Relaxed structures from a DFT study of these cases:
- a C dangling bond (backed by three Si) with added F near the interface of SiO2 on 4H-SiC(11-20)
- a C dangling bond (backed by three Si) near the interface of SiO2 on 4H-SiC(11-20)

They can include metastable forms and reference structures, such as a clean host or a free molecule. Learned potentials proposed many of the starting structures, and made any amorphous part.

A periodic cell (C80FH4O57Si106, charge -1), relaxed in r2SCAN:
248
Lattice="10.6618 0 0 0 10.0772 0 0.455 0.5969 26.1351" pbc="T T T"
C 8.102 2.12 0.508
Si 2.805 0.162 0.606
C 2.822 2.085 0.572
C 4.552 7.085 0.644
C 6.419 9.525 0.603
Si 8.119 0.217 0.702
Si 4.57 5.195 0.708
C 10.049 7.228 0.724
Si 6.344 7.63 0.651
C 1.086 9.52 0.74
Si 1.018 2.64 0.76
Si 6.328 2.731 0.759
C 0.932 4.536 0.762
C 6.336 4.603 0.801
Si 9.919 5.358 0.773
Si 1.175 7.675 0.871
Si 9.02 2.735 2.129
Si 0.127 0.176 2.213
Si 5.448 0.156 2.151
C 5.461 2.045 2.244
C 0.118 2.061 2.247
Si 3.696 2.675 2.176
C 3.684 4.559 2.224
C 7.27 7.114 2.205
Si 3.719 7.719 2.238
Si 9.046 7.776 2.223
C 3.675 9.623 2.172
C 9.014 9.664 2.212
C 9.026 4.626 2.253
Si 1.91 5.168 2.276
Si 7.248 5.23 2.298
C 1.982 7.038 2.349
Si 2.802 0.172 3.73
Si 8.129 0.2 3.748
C 2.794 2.066 3.724
C 8.132 2.094 3.706
C 1.029 9.614 3.745
C 6.358 9.623 3.708
Si 1.012 2.684 3.785
Si 6.35 2.688 3.776
C 1.016 4.566 3.801
C 6.348 4.578 3.799
Si 4.577 5.208 3.773
Si 9.91 5.218 3.797
C 4.611 7.106 3.755
C 9.915 7.12 3.766
Si 1.037 7.724 3.807
Si 6.378 7.738 3.754
Si 0.138 0.168 5.302
Si 5.464 0.172 5.277
C 0.127 2.058 5.307
C 5.464 2.067 5.305
Si 3.684 2.694 5.285
Si 9.018 2.697 5.285
C 3.689 4.582 5.303
C 9.018 4.585 5.317
Si 1.912 5.208 5.33
Si 7.242 5.216 5.329
C 1.921 7.104 5.32
C 7.252 7.111 5.292
Si 3.7 7.73 5.299
Si 9.02 7.739 5.305
C 3.689 9.62 5.26
C 9.017 9.63 5.282
Si 2.809 0.189 6.812
Si 8.13 0.176 6.829
C 2.793 2.08 6.816
C 8.13 2.072 6.826
Si 1.015 2.689 6.849
C 1.016 4.563 6.848
C 4.591 7.104 6.82
C 9.905 7.111 6.834
Si 1.022 7.722 6.849
Si 6.359 7.733 6.837
C 1.023 9.621 6.842
C 6.364 9.622 6.811
Si 6.354 2.697 6.852
C 6.357 4.584 6.856
Si 4.58 5.215 6.85
Si 9.911 5.214 6.855
C 1.878 7.049 8.33
C 3.731 9.684 8.295
Si 10.774 0.191 8.389
C 5.475 2.081 8.391
C 10.789 2.082 8.391
Si 3.686 2.691 8.375
Si 9.018 2.698 8.382
C 3.694 4.576 8.384
C 9.023 4.584 8.387
Si 1.906 5.194 8.387
Si 7.249 5.215 8.396
C 7.257 7.11 8.368
Si 3.695 7.733 8.373
Si 9.027 7.735 8.383
C 9.004 9.624 8.368
Si 5.476 10.266 8.36
C 2.792 2.082 9.907
C 8.134 2.065 9.925
Si 6.361 2.691 9.941
C 1.027 4.578 9.946
C 6.378 4.565 9.937
Si 4.603 5.194 9.93
Si 9.917 5.218 9.926
C 4.66 7.05 9.905
C 9.906 7.107 9.923
Si 1.028 7.735 9.935
Si 6.379 7.724 9.917
F 2.807 8.401 9.916
C 6.344 9.624 9.922
C 0.93 9.689 9.937
Si 8.122 10.246 9.922
Si 2.793 10.258 9.926
Si 1.016 2.695 9.953
Si 3.672 2.685 11.444
Si 3.705 7.721 11.442
C 5.46 2.084 11.488
C 10.773 2.096 11.529
Si 9.007 2.699 11.47
C 3.7 4.564 11.473
C 9.035 4.585 11.465
Si 1.922 5.199 11.502
Si 7.26 5.214 11.471
C 1.893 7.055 11.533
C 7.286 7.11 11.457
Si 9.052 7.74 11.47
C 8.995 9.627 11.473
Si 5.457 10.271 11.485
Si 10.764 10.277 11.485
C 3.721 9.673 11.555
C 2.732 2.052 12.936
C 4.654 7.041 12.929
C 8.087 2.051 13.006
Si 6.335 2.697 13.047
C 6.382 4.579 13.033
Si 4.598 5.17 13.014
Si 9.95 5.234 12.983
C 9.944 7.117 13.026
Si 1.066 7.739 13.037
Si 6.383 7.745 12.966
C 0.999 9.625 13.024
C 6.319 9.636 13.016
Si 8.088 10.229 13.007
Si 2.771 10.253 13.034
Si 1.014 2.728 13.083
C 1.074 4.61 13.079
Si 3.856 7.687 14.419
Si 3.567 2.603 14.452
Si 8.973 2.732 14.453
C 9.035 4.612 14.496
Si 7.286 5.306 14.509
C 7.261 7.165 14.519
Si 9.017 7.706 14.544
C 3.715 9.531 14.53
C 8.993 9.56 14.491
Si 10.702 10.214 14.526
C 5.357 2.046 14.578
C 10.715 2.032 14.605
C 3.725 4.505 14.606
Si 1.989 5.329 14.616
C 2.073 7.21 14.565
Si 5.449 10.226 14.6
H 8.499 9.94 15.393
H 2.875 2.088 15.651
O 4.757 7.264 15.763
O 5.471 2.702 15.897
O 6.437 5.012 15.879
O 0.96 5.056 15.853
Si 10.014 5.315 15.93
O 9.697 6.925 15.876
O 0.572 9.474 15.887
O 3.077 9.463 15.873
O 6.202 9.47 15.863
O 8.441 2.343 15.979
O 0.333 2.429 16.018
Si 4.987 4.294 15.995
Si 6.293 7.821 15.982
Si 1.787 8.406 15.985
Si 9.675 2.806 16.952
O 9.597 4.425 17.24
O 4.354 4.623 17.439
O 6.94 7.483 17.444
O 1.64 7.599 17.372
O 9.664 2.06 18.355
Si 7.168 8.125 18.919
Si 4.554 4.277 18.99
Si 1.728 7.79 18.963
O 8.611 8.88 18.979
O 3.311 8.019 19.23
O 5.861 9.062 19.157
O 4.022 2.799 19.287
O 6.12 4.331 19.368
O 0.64 8.927 19.376
O 3.695 10.42 19.624
Si 9.307 2.109 19.922
O 3.737 5.301 19.911
O 1.392 6.475 19.858
Si 4.407 9.018 19.857
Si 9.837 9.211 20.008
Si 3.302 1.742 20.24
O 1.713 2.007 20.239
O 7.755 2.445 20.171
O 7.203 7.088 20.155
O 9.686 0.661 20.485
O 10.163 3.206 20.74
Si 6.872 3.697 20.654
Si 2.461 5.701 20.808
Si 0.988 2.978 21.31
O 7.747 4.862 21.334
O 1.736 4.402 21.421
O 9.723 8.389 21.386
O 4.601 8.645 21.417
Si 7.18 6.347 21.591
O 3.716 1.78 21.8
O 5.797 3.256 21.754
O 3.021 6.61 22.032
O 5.658 6.348 22.16
Si 4.416 7.364 22.386
Si 4.998 2.208 22.666
O 8.11 6.997 22.742
O 1.012 2.288 22.785
Si 8.988 8.349 22.817
O 5.907 0.926 22.971
O 7.992 9.579 23.118
Si 7.197 0.665 23.913
O 8.081 2.03 23.913
O 4.425 7.892 23.906
O 4.534 2.897 24.036
O 10.043 3.774 24.035
O 10.136 8.28 23.959
Si 0.86 3.131 24.157
O 2.226 4.019 24.326
O 7.594 4.565 24.422
Si 8.646 3.306 24.739
Si 3.637 3.669 25.119
Si 3.966 8.356 25.373
Si 10.303 8.984 25.399
O 6.476 10.474 25.367
O 4.318 5.1 25.517
Si 7.768 5.798 25.495
O 7.45 7.422 25.451
O 0.968 9.96 25.511
O 3.871 9.995 25.461
O 9.148 10.119 25.509
O 0.759 2.453 25.627
H 6.016 2.889 25.728
O 9.379 5.654 25.667
O 2.474 7.749 25.683
H 1.913 5.531 26.027

A periodic cell (C80FH4O57Si106, charge +1), relaxed in HSE06:
248
Lattice="10.6618 0 0 0 10.0772 0 0.455 0.5969 26.1351" pbc="T T T"
C 8.126 2.096 0.526
Si 2.823 0.133 0.597
C 2.846 2.054 0.58
C 4.575 7.055 0.64
Si 6.368 7.601 0.647
C 6.441 9.501 0.591
Si 8.143 0.193 0.704
Si 4.595 5.167 0.709
C 10.076 7.2 0.734
C 1.104 9.493 0.739
Si 1.046 2.616 0.762
Si 6.354 2.707 0.76
C 0.957 4.511 0.78
C 6.358 4.577 0.817
Si 9.946 5.333 0.784
Si 1.199 7.65 0.88
Si 5.478 0.127 2.13
Si 9.043 2.71 2.127
Si 0.152 0.152 2.208
C 5.484 2.014 2.248
Si 3.72 2.645 2.169
C 3.706 4.527 2.23
C 7.299 7.086 2.207
Si 3.746 7.689 2.219
Si 9.074 7.752 2.219
C 3.704 9.592 2.159
C 9.043 9.639 2.218
C 0.141 2.036 2.258
C 9.05 4.6 2.268
Si 1.935 5.141 2.28
Si 7.274 5.204 2.299
C 2.011 7.012 2.365
Si 2.831 0.142 3.69
Si 8.161 0.177 3.737
C 2.814 2.031 3.727
C 8.157 2.07 3.715
C 4.642 7.07 3.742
Si 6.41 7.707 3.738
C 6.392 9.592 3.692
Si 1.034 2.662 3.782
Si 6.374 2.66 3.765
C 1.04 4.543 3.815
C 6.371 4.548 3.805
Si 4.601 5.17 3.76
Si 9.935 5.195 3.796
C 9.947 7.096 3.772
Si 1.063 7.701 3.808
C 1.061 9.591 3.753
Si 5.508 0.148 5.231
C 3.731 9.58 5.218
Si 0.164 0.159 5.289
C 0.149 2.048 5.323
C 5.482 2.037 5.303
Si 3.702 2.656 5.27
Si 9.037 2.682 5.279
C 3.7 4.535 5.297
C 9.043 4.566 5.327
Si 1.93 5.185 5.33
Si 7.268 5.183 5.318
C 1.946 7.085 5.344
C 7.294 7.078 5.283
Si 3.729 7.682 5.257
Si 9.058 7.718 5.296
C 9.064 9.609 5.276
Si 2.797 0.165 6.694
C 6.448 9.588 6.748
Si 8.194 0.164 6.802
C 2.803 2.041 6.832
C 8.146 2.054 6.831
Si 6.368 2.667 6.836
Si 4.607 5.135 6.818
C 4.648 7.002 6.754
Si 6.406 7.693 6.8
Si 1.022 2.685 6.859
C 6.38 4.545 6.858
C 1.035 4.573 6.873
Si 9.919 5.207 6.857
C 9.93 7.106 6.853
Si 1.045 7.722 6.86
C 1.04 9.615 6.866
C 3.946 9.429 7.924
Si 3.762 7.574 8.251
Si 5.611 10.237 8.264
Si 10.793 0.201 8.411
C 5.457 2.04 8.383
C 10.79 2.089 8.417
Si 3.673 2.656 8.386
Si 9.007 2.7 8.384
C 3.691 4.559 8.392
C 9.022 4.588 8.394
Si 1.913 5.211 8.405
Si 7.245 5.208 8.392
C 1.94 7.126 8.4
C 7.252 7.108 8.374
Si 9.03 7.739 8.382
C 9.02 9.63 8.387
F 3.442 9.677 9.309
C 8.105 2.083 9.928
Si 6.327 2.698 9.939
C 6.345 4.59 9.932
Si 4.574 5.22 9.935
Si 9.896 5.241 9.927
C 4.569 7.134 9.89
C 9.916 7.135 9.926
Si 6.354 7.74 9.906
C 6.3 9.634 9.91
Si 8.097 10.266 9.924
C 2.739 2.129 9.973
Si 0.961 2.755 9.973
C 1.011 4.624 9.954
Si 1.029 7.753 9.952
C 0.92 9.661 10.019
Si 2.509 0.376 10.421
C 7.252 7.13 11.443
C 5.415 2.105 11.489
C 10.737 2.118 11.538
Si 8.966 2.726 11.478
Si 3.652 2.751 11.494
C 3.679 4.617 11.482
C 9.011 4.612 11.46
Si 7.233 5.233 11.47
Si 1.907 5.25 11.497
C 1.905 7.143 11.483
Si 3.67 7.753 11.457
Si 9.023 7.757 11.468
C 8.933 9.644 11.486
Si 5.395 10.296 11.488
Si 10.672 10.293 11.549
C 3.615 9.658 11.668
C 4.622 7.084 12.916
C 2.699 2.08 12.959
C 8.053 2.08 13.009
C 6.353 4.606 13.024
Si 4.578 5.207 13.03
Si 9.924 5.267 12.98
C 9.927 7.149 13.009
Si 1.042 7.783 13.04
Si 6.358 7.774 12.963
C 6.259 9.665 13.011
Si 8.032 10.26 13.023
Si 6.303 2.723 13.054
Si 0.98 2.768 13.097
C 1.056 4.662 13.061
C 0.945 9.663 13.056
Si 2.713 10.279 13.176
Si 3.832 7.723 14.431
Si 3.547 2.647 14.476
Si 8.945 2.769 14.461
C 9.012 4.646 14.483
Si 7.265 5.336 14.502
C 7.238 7.193 14.5
Si 8.992 7.733 14.537
C 8.946 9.591 14.499
C 5.331 2.079 14.581
C 10.688 2.075 14.618
C 3.704 4.545 14.606
Si 1.968 5.368 14.615
C 2.048 7.247 14.553
C 3.667 9.565 14.627
Si 5.41 10.257 14.623
Si 10.649 10.254 14.559
H 8.44 9.95 15.403
H 2.855 2.127 15.672
O 4.75 7.28 15.737
O 0.932 5.088 15.829
O 9.678 6.957 15.85
O 6.189 9.49 15.847
O 5.444 2.733 15.873
O 6.416 5.04 15.861
Si 9.99 5.349 15.924
O 3.073 9.44 15.946
O 0.562 9.504 15.883
O 8.424 2.382 15.979
O 0.301 2.479 15.997
Si 4.971 4.325 16.009
Si 6.28 7.843 15.985
Si 1.754 8.415 16.019
Si 9.655 2.849 16.96
O 9.571 4.467 17.224
O 4.34 4.633 17.442
O 6.936 7.505 17.425
O 1.593 7.584 17.375
O 9.674 2.104 18.351
Si 7.151 8.13 18.921
Si 4.53 4.275 19.001
Si 1.698 7.785 18.975
O 8.589 8.886 18.976
O 5.83 9.041 19.142
O 3.279 8.027 19.211
O 4.001 2.796 19.271
O 6.092 4.332 19.371
O 0.61 8.922 19.357
O 3.685 10.422 19.608
Si 4.379 9.014 19.848
Si 9.304 2.124 19.921
O 3.7 5.298 19.901
O 1.369 6.474 19.869
Si 9.816 9.215 20.003
O 7.754 2.465 20.139
O 7.199 7.082 20.137
Si 3.3 1.738 20.239
O 1.714 2.009 20.255
O 9.67 0.668 20.456
Si 6.866 3.702 20.647
O 10.161 3.198 20.758
Si 2.438 5.698 20.816
Si 0.987 2.975 21.323
O 7.738 4.868 21.32
O 1.721 4.404 21.435
O 9.721 8.408 21.387
O 4.569 8.642 21.406
Si 7.177 6.352 21.578
O 3.739 1.77 21.789
O 5.814 3.244 21.759
O 3.014 6.603 22.031
O 5.658 6.361 22.141
Si 4.407 7.359 22.372
Si 5.014 2.194 22.661
O 8.111 6.997 22.726
O 1.027 2.283 22.796
Si 8.997 8.341 22.818
O 5.925 0.92 22.985
O 8.008 9.566 23.144
Si 7.211 0.652 23.921
O 8.104 2.006 23.945
O 4.424 7.871 23.9
O 4.545 2.873 24.038
O 10.146 8.257 23.963
O 10.065 3.754 24.066
Si 0.878 3.111 24.171
O 2.239 4 24.359
O 7.616 4.536 24.448
Si 8.67 3.283 24.754
Si 3.659 3.644 25.12
Si 3.98 8.327 25.365
Si 10.326 8.955 25.398
O 6.504 10.454 25.382
O 4.342 5.066 25.534
Si 7.794 5.769 25.509
O 7.475 7.387 25.465
O 0.992 9.926 25.535
O 3.889 9.963 25.464
O 9.179 10.091 25.529
O 0.783 2.427 25.641
H 6.035 2.865 25.733
O 9.4 5.622 25.692
O 2.498 7.718 25.705
H 1.936 5.505 26.043

A periodic cell (C80FH4O57Si106, net moment 1 μB), relaxed in HSE06:
248
Lattice="10.6618 0 0 0 10.0772 0 0.455 0.5969 26.1351" pbc="T T T"
C 8.121 2.099 0.524
Si 2.819 0.137 0.588
C 2.841 2.06 0.573
C 4.57 7.06 0.636
C 6.436 9.504 0.595
Si 8.137 0.195 0.708
Si 4.589 5.173 0.711
C 10.07 7.205 0.733
Si 6.363 7.605 0.652
C 1.098 9.498 0.734
Si 1.04 2.62 0.765
Si 6.348 2.711 0.765
C 0.952 4.515 0.777
C 6.353 4.58 0.817
Si 9.941 5.336 0.787
Si 1.194 7.654 0.881
Si 5.471 0.129 2.137
Si 9.038 2.712 2.132
C 3.698 9.598 2.14
Si 0.146 0.154 2.21
C 5.479 2.018 2.248
Si 3.715 2.65 2.169
C 3.702 4.533 2.226
C 7.293 7.09 2.207
Si 3.742 7.695 2.222
Si 9.068 7.755 2.225
C 9.036 9.642 2.216
C 0.136 2.039 2.254
C 9.046 4.603 2.267
Si 1.931 5.146 2.282
Si 7.269 5.207 2.304
C 2.006 7.016 2.361
Si 2.823 0.146 3.677
Si 8.154 0.178 3.745
C 2.809 2.037 3.715
C 8.152 2.072 3.713
C 4.637 7.075 3.739
Si 6.403 7.713 3.746
C 1.052 9.594 3.746
C 6.385 9.597 3.696
Si 1.031 2.664 3.782
Si 6.368 2.661 3.773
C 1.035 4.546 3.811
C 6.367 4.551 3.805
Si 4.597 5.178 3.764
Si 9.931 5.199 3.8
C 9.941 7.099 3.771
Si 1.06 7.705 3.811
C 3.711 9.588 5.179
Si 5.492 0.144 5.251
Si 0.165 0.156 5.297
C 0.147 2.046 5.316
C 5.479 2.038 5.305
Si 3.698 2.661 5.267
Si 9.037 2.681 5.282
C 3.698 4.541 5.293
C 9.039 4.567 5.324
Si 1.929 5.188 5.331
Si 7.263 5.19 5.324
C 1.941 7.087 5.338
C 7.287 7.084 5.285
Si 3.726 7.695 5.267
Si 9.051 7.72 5.301
C 9.06 9.611 5.276
Si 2.815 0.168 6.709
Si 8.183 0.161 6.81
C 2.8 2.051 6.812
C 8.149 2.054 6.829
Si 6.371 2.669 6.841
Si 4.602 5.148 6.824
C 4.636 7.009 6.765
Si 6.389 7.704 6.81
C 6.443 9.596 6.769
Si 1.026 2.683 6.853
C 6.379 4.548 6.856
C 1.032 4.566 6.864
Si 9.921 5.206 6.857
C 9.925 7.104 6.85
Si 1.046 7.719 6.864
C 1.039 9.615 6.868
C 4.008 9.487 7.815
Si 3.759 7.682 8.265
Si 5.558 10.251 8.307
Si 10.784 0.194 8.417
C 5.477 2.057 8.386
C 10.792 2.081 8.406
Si 3.687 2.64 8.367
Si 9.013 2.694 8.382
C 3.693 4.544 8.386
C 9.024 4.581 8.391
Si 1.92 5.207 8.394
Si 7.247 5.206 8.391
C 1.932 7.101 8.385
C 7.252 7.104 8.374
Si 9.026 7.732 8.383
C 9.012 9.623 8.389
F 3.043 9.042 9.543
C 2.772 2.047 9.933
C 8.115 2.075 9.929
Si 6.34 2.697 9.937
C 1.024 4.596 9.948
C 6.357 4.58 9.933
Si 4.583 5.21 9.921
Si 9.905 5.223 9.925
C 4.59 7.101 9.89
C 9.908 7.116 9.928
Si 6.352 7.732 9.908
Si 1.013 7.753 9.94
C 6.304 9.629 9.929
Si 8.095 10.256 9.932
Si 0.983 2.715 9.962
C 0.844 9.676 10.048
Si 2.545 0.266 10.358
C 7.256 7.122 11.449
C 5.432 2.096 11.491
C 10.743 2.115 11.541
Si 3.661 2.712 11.47
Si 8.975 2.718 11.476
C 3.683 4.589 11.468
C 9.016 4.603 11.461
Si 1.917 5.242 11.484
Si 7.238 5.227 11.466
C 1.913 7.14 11.475
Si 3.692 7.745 11.453
Si 9.024 7.751 11.469
C 8.922 9.637 11.503
Si 5.407 10.287 11.498
Si 10.659 10.295 11.559
C 3.648 9.664 11.7
C 4.627 7.064 12.922
C 2.704 2.075 12.952
C 8.06 2.07 13.012
C 6.36 4.595 13.024
Si 4.582 5.189 13.017
Si 9.931 5.26 12.974
C 9.934 7.142 13.01
Si 1.05 7.778 13.03
Si 6.361 7.763 12.963
C 6.265 9.654 13.028
Si 8.033 10.248 13.033
Si 6.31 2.714 13.052
Si 0.987 2.763 13.09
C 1.063 4.657 13.057
C 0.95 9.657 13.062
Si 2.72 10.278 13.172
Si 3.836 7.715 14.427
Si 3.55 2.639 14.464
Si 8.953 2.761 14.456
C 9.019 4.639 14.482
Si 7.269 5.328 14.498
C 7.245 7.184 14.504
Si 9 7.726 14.534
C 8.954 9.583 14.509
C 5.335 2.071 14.581
C 10.696 2.068 14.617
C 3.708 4.535 14.601
Si 1.973 5.361 14.605
C 2.052 7.24 14.552
C 3.667 9.558 14.632
Si 5.411 10.247 14.624
Si 10.658 10.244 14.559
H 8.451 9.939 15.415
H 2.86 2.12 15.662
O 4.753 7.272 15.741
O 0.94 5.081 15.827
O 5.447 2.727 15.875
O 6.421 5.032 15.861
Si 9.998 5.343 15.917
O 9.684 6.949 15.853
O 0.567 9.501 15.893
O 6.188 9.483 15.857
O 8.431 2.378 15.98
O 0.311 2.471 15.999
Si 4.974 4.318 15.997
Si 6.283 7.836 15.979
Si 1.757 8.408 16.012
O 3.077 9.427 15.956
Si 9.664 2.846 16.953
O 9.583 4.463 17.224
O 4.344 4.63 17.434
O 6.936 7.497 17.427
O 1.591 7.579 17.375
O 9.679 2.103 18.349
Si 7.15 8.126 18.916
Si 4.531 4.28 18.991
Si 1.693 7.786 18.969
O 8.585 8.888 18.978
O 5.83 9.037 19.145
O 3.271 8.035 19.217
O 3.993 2.807 19.277
O 6.092 4.332 19.37
O 0.606 8.922 19.36
O 3.698 10.43 19.606
Si 4.378 9.016 19.848
Si 9.307 2.127 19.916
O 3.705 5.31 19.89
O 1.367 6.476 19.868
Si 9.812 9.218 20.003
O 7.756 2.469 20.138
O 7.201 7.08 20.135
Si 3.3 1.741 20.24
O 1.713 1.999 20.258
O 9.668 0.671 20.456
Si 6.865 3.703 20.645
O 10.164 3.201 20.754
Si 2.442 5.7 20.807
Si 0.988 2.974 21.321
O 7.735 4.869 21.321
O 1.73 4.4 21.421
O 9.717 8.414 21.389
O 4.566 8.645 21.407
Si 7.175 6.354 21.577
O 3.738 1.77 21.791
O 5.812 3.242 21.754
O 3.013 6.602 22.026
O 5.654 6.364 22.137
Si 4.404 7.361 22.374
Si 5.012 2.198 22.664
O 8.107 7.003 22.723
O 1.025 2.289 22.795
Si 8.991 8.347 22.82
O 5.923 0.925 22.988
O 8.001 9.573 23.139
Si 7.208 0.658 23.928
O 8.099 2.014 23.942
O 4.418 7.87 23.898
O 4.54 2.886 24.032
O 10.139 8.264 23.963
O 10.059 3.756 24.059
Si 0.874 3.12 24.171
O 2.237 4.008 24.349
O 7.614 4.543 24.446
Si 8.665 3.289 24.759
Si 3.653 3.651 25.122
Si 3.974 8.332 25.366
Si 10.318 8.96 25.403
O 3.877 9.968 25.447
O 6.498 10.458 25.383
O 4.339 5.074 25.529
Si 7.79 5.772 25.515
O 7.472 7.391 25.465
O 0.981 9.934 25.53
O 9.168 10.095 25.524
O 0.779 2.435 25.637
H 6.03 2.873 25.734
O 9.397 5.625 25.69
O 2.49 7.724 25.699
H 1.931 5.511 26.041

A periodic cell (C80FH4O57Si106, charge -1), relaxed in HSE06:
248
Lattice="10.6618 0 0 0 10.0772 0 0.455 0.5969 26.1351" pbc="T T T"
C 8.104 2.112 0.532
Si 2.799 0.149 0.624
C 2.826 2.073 0.581
C 6.416 9.517 0.612
Si 8.117 0.206 0.725
Si 4.571 5.186 0.731
C 4.551 7.074 0.659
C 10.05 7.219 0.744
Si 6.344 7.618 0.672
C 1.076 9.511 0.74
Si 1.024 2.633 0.775
Si 6.331 2.723 0.779
C 0.935 4.528 0.784
C 6.336 4.593 0.83
Si 9.923 5.349 0.802
Si 1.175 7.667 0.896
Si 9.022 2.724 2.146
Si 5.446 0.143 2.163
Si 0.128 0.165 2.217
Si 3.696 2.662 2.184
C 3.685 4.548 2.24
C 7.272 7.104 2.223
Si 9.048 7.768 2.242
C 3.672 9.614 2.187
C 9.014 9.654 2.228
C 0.119 2.049 2.257
C 5.461 2.032 2.256
C 9.028 4.616 2.276
Si 1.912 5.156 2.297
Si 7.252 5.222 2.321
Si 3.719 7.712 2.253
C 1.985 7.026 2.371
C 2.794 2.056 3.723
C 8.133 2.083 3.714
C 1.028 9.604 3.739
C 6.353 9.613 3.717
Si 2.803 0.162 3.752
Si 8.12 0.19 3.759
Si 1.012 2.669 3.796
Si 6.354 2.677 3.783
C 1.016 4.552 3.818
C 6.349 4.568 3.814
Si 4.581 5.205 3.78
Si 9.912 5.207 3.816
C 4.615 7.099 3.767
C 9.916 7.109 3.784
Si 1.038 7.715 3.826
Si 6.378 7.731 3.768
Si 0.121 0.145 5.286
Si 5.456 0.162 5.285
C 0.123 2.045 5.315
C 5.468 2.057 5.303
Si 3.698 2.7 5.264
Si 9.016 2.683 5.294
C 3.694 4.583 5.301
C 9.015 4.571 5.331
Si 1.916 5.196 5.338
Si 7.24 5.202 5.341
C 1.926 7.081 5.337
C 7.251 7.098 5.306
Si 3.698 7.723 5.309
Si 9.02 7.73 5.32
C 3.689 9.606 5.283
C 9 9.62 5.285
Si 8.133 0.167 6.841
C 2.828 2.1 6.769
C 8.115 2.063 6.83
Si 4.578 5.2 6.849
C 4.588 7.085 6.831
Si 6.355 7.727 6.841
C 0.974 9.546 6.769
C 6.362 9.613 6.818
Si 2.782 0.164 6.858
Si 1.012 2.687 6.859
Si 6.343 2.677 6.853
C 1.017 4.577 6.868
C 6.349 4.568 6.866
Si 9.9 5.203 6.866
C 9.899 7.089 6.852
Si 1.017 7.705 6.854
F 1.901 0.799 8.375
C 5.463 2.052 8.394
C 10.713 2.104 8.407
Si 3.684 2.687 8.376
Si 8.977 2.707 8.387
C 3.692 4.578 8.391
C 8.998 4.588 8.394
Si 1.913 5.206 8.406
Si 7.233 5.214 8.398
C 1.916 7.1 8.4
C 7.239 7.105 8.38
Si 3.71 7.705 8.376
Si 9.018 7.73 8.388
C 3.767 9.549 8.376
C 9.008 9.613 8.38
Si 0.151 10.247 8.389
Si 5.48 10.225 8.376
C 8.107 2.063 9.932
Si 6.336 2.679 9.942
C 6.355 4.57 9.939
Si 4.582 5.2 9.934
Si 9.907 5.204 9.921
C 4.593 7.083 9.911
C 9.909 7.09 9.922
Si 1.02 7.712 9.947
Si 6.361 7.728 9.917
C 6.356 9.616 9.93
Si 2.777 10.242 9.896
Si 8.127 10.243 9.918
C 2.823 2.101 9.97
Si 1.009 2.691 9.957
C 1.023 4.58 9.95
C 0.969 9.561 10.008
C 7.278 7.101 11.446
Si 3.702 7.716 11.43
C 5.448 2.067 11.496
C 10.767 2.071 11.525
Si 3.68 2.701 11.47
Si 9.001 2.684 11.463
C 3.702 4.575 11.482
C 9.03 4.573 11.459
Si 1.932 5.207 11.483
Si 7.254 5.204 11.465
C 1.932 7.091 11.472
Si 9.046 7.734 11.456
C 3.677 9.6 11.463
C 8.994 9.62 11.468
Si 10.771 10.239 11.496
Si 5.434 10.25 11.456
C 2.733 2.035 12.936
C 4.652 7.042 12.907
C 8.083 2.046 13.003
Si 6.331 2.686 13.041
C 6.379 4.571 13.025
Si 4.601 5.17 13.011
Si 9.95 5.229 12.964
C 9.955 7.112 13.002
Si 1.076 7.745 13.011
Si 6.382 7.744 12.951
C 1 9.619 13.035
C 6.301 9.633 12.995
Si 2.768 10.231 12.988
Si 8.077 10.226 12.989
Si 1.014 2.717 13.066
C 1.079 4.617 13.056
Si 3.568 2.597 14.448
Si 8.977 2.731 14.441
Si 3.859 7.69 14.397
C 9.036 4.612 14.478
Si 7.286 5.305 14.493
C 2.077 7.21 14.537
C 7.263 7.164 14.5
Si 9.022 7.704 14.519
C 3.712 9.529 14.494
C 8.986 9.558 14.471
Si 10.696 10.218 14.521
C 5.357 2.046 14.573
C 10.719 2.039 14.6
C 3.725 4.503 14.594
Si 1.992 5.329 14.595
Si 5.442 10.225 14.577
H 8.49 9.929 15.375
H 2.892 2.101 15.663
O 4.758 7.275 15.739
O 0.962 5.067 15.827
O 9.697 6.926 15.848
O 3.05 9.488 15.801
O 6.199 9.473 15.834
O 5.484 2.702 15.867
O 6.433 5.02 15.86
Si 10.017 5.32 15.903
O 0.552 9.467 15.88
O 0.337 2.442 15.988
O 8.456 2.35 15.97
Si 4.992 4.287 15.98
Si 6.294 7.828 15.962
Si 1.78 8.416 15.954
Si 9.69 2.823 16.934
O 9.607 4.439 17.215
O 4.364 4.606 17.423
O 6.933 7.504 17.427
O 1.665 7.624 17.351
O 9.692 2.091 18.34
Si 1.716 7.805 18.945
Si 7.153 8.129 18.911
Si 4.547 4.286 18.981
O 8.591 8.885 18.985
O 3.287 8.054 19.242
O 5.844 9.053 19.158
O 3.998 2.822 19.296
O 6.106 4.334 19.372
O 0.611 8.922 19.351
O 3.717 10.447 19.624
O 1.386 6.484 19.832
Si 9.32 2.132 19.903
O 3.729 5.33 19.875
Si 4.396 9.033 19.865
Si 9.822 9.223 20.002
O 7.772 2.479 20.141
O 7.193 7.082 20.135
Si 3.308 1.755 20.255
O 1.719 2.002 20.266
O 9.679 0.678 20.453
Si 6.874 3.708 20.65
O 10.175 3.216 20.736
Si 2.459 5.718 20.782
Si 0.995 2.994 21.315
O 7.733 4.881 21.332
O 1.745 4.417 21.396
O 9.726 8.431 21.397
O 4.583 8.665 21.425
Si 7.17 6.366 21.581
O 3.735 1.788 21.808
O 5.821 3.243 21.756
O 3.017 6.622 22.008
O 5.653 6.379 22.153
Si 4.402 7.379 22.387
Si 5.012 2.216 22.679
O 8.105 7.023 22.718
O 1.018 2.322 22.794
Si 8.988 8.368 22.824
O 5.915 0.939 23.006
O 7.994 9.592 23.141
Si 7.204 0.672 23.945
O 4.395 7.886 23.913
O 8.09 2.03 23.95
O 4.536 2.917 24.037
O 10.128 8.282 23.973
O 10.045 3.773 24.065
Si 0.864 3.143 24.177
O 2.229 4.027 24.351
O 7.602 4.56 24.456
Si 8.653 3.305 24.776
Si 3.641 3.667 25.136
Si 3.959 8.344 25.39
Si 10.301 8.975 25.418
O 6.486 10.471 25.394
O 4.324 5.09 25.542
Si 7.772 5.786 25.532
O 7.45 7.404 25.478
O 0.964 9.948 25.532
O 3.87 9.98 25.483
O 9.146 10.107 25.534
O 0.77 2.451 25.637
H 6.02 2.893 25.741
O 9.38 5.64 25.7
O 2.471 7.74 25.709
H 1.914 5.527 26.051
